Relaxed point defects in Fe2Pt4Si (P4/mmm)

Each is one defect in a periodic cell, named by the atoms that it adds and removes. Nearby atoms may have rearranged, and its site needn't be the most stable one. Unless it was free, the lattice is the bulk crystal's, which may come from another functional.

One Fe vacancy (Fe15Pt32Si8, net moment 54.8 μB), relaxed in r2SCAN:
55
Lattice="0 7.8109 -6.7142 7.8109 0 -6.7142 0 -7.8109 -6.7142" pbc="T T T"
Pt 5.857 0 -18.333
Pt 5.871 0 -15.311
Fe 5.877 -1.934 -13.428
Fe 3.967 0 -13.428
Fe 5.877 1.934 -13.428
Pt 3.903 -5.86 -11.571
Pt 1.951 -3.908 -11.571
Pt 5.86 -3.903 -11.571
Pt 0 -1.954 -11.619
Pt 3.908 -1.951 -11.571
Pt 1.954 0 -11.619
Pt 0 1.954 -11.619
Pt 3.908 1.951 -11.571
Pt 1.951 3.908 -11.571
Pt 5.86 3.903 -11.571
Pt 3.903 5.86 -11.571
Pt 5.871 0 -11.546
Si 0 0 -10.157
Si 3.905 -3.905 -10.071
Si 3.905 0 -10.071
Si 3.905 3.905 -10.071
Pt 3.908 -5.86 -8.572
Pt 1.951 -3.903 -8.572
Pt 5.86 -3.908 -8.572
Pt 3.903 -1.951 -8.572
Pt 0 -1.94 -8.597
Pt 1.94 0 -8.597
Pt 0 1.94 -8.597
Pt 3.903 1.951 -8.572
Pt 1.951 3.903 -8.572
Pt 5.86 3.908 -8.572
Pt 3.908 5.86 -8.572
Pt 5.857 0 -8.524
Fe 1.969 -5.841 -6.714
Fe 3.905 -3.905 -6.714
Fe 0 -3.844 -6.714
Fe 5.841 -1.969 -6.714
Fe 1.934 -1.934 -6.714
Fe 0 0 -6.714
Fe 3.844 0 -6.714
Fe 1.934 1.934 -6.714
Fe 5.841 1.969 -6.714
Fe 0 3.844 -6.714
Fe 3.905 3.905 -6.714
Fe 1.969 5.841 -6.714
Pt 0 -1.94 -4.832
Pt 1.94 0 -4.832
Pt 0 1.94 -4.832
Si 0 -3.905 -3.357
Si 3.905 0 -3.357
Si 0 3.905 -3.357
Si 0 0 -3.271
Pt 0 -1.954 -1.81
Pt 1.954 0 -1.81
Pt 0 1.954 -1.81
